Relaxed crystal structures

EuHfF7 (P21), relaxed in r2SCAN:
{"group": "P2_1", "cell": {"a": 6.152, "b": 5.76, "c": 8.293, "beta": 102.52}, "sites": [["Eu", "2a", 0.1552, 0, 0.1876], ["Hf", "2a", 0.3129, 0.99, 0.7252], ["F", "2a", 0.0484, 0.314, 0.0275], ["F", "2a", 0.0639, 0.2169, 0.7136], ["F", "2a", 0.1086, 0.7151, 0.7091], ["F", "2a", 0.2618, 0.0005, 0.4794], ["F", "2a", 0.3606, 0.9872, 0.9713], ["F", "2a", 0.4439, 0.2575, 0.2676], ["F", "2a", 0.4481, 0.7322, 0.2581]]}

EuCuO2 (R-3m), relaxed in r2SCAN:
{"group": "R-3m", "cell": {"a": 3.667, "c": 16.888}, "sites": [["Cu", "3a", 0, 0, 0], ["Eu", "3b", 0, 0, 0.5], ["O", "6c", 0, 0, 0.1059]]}
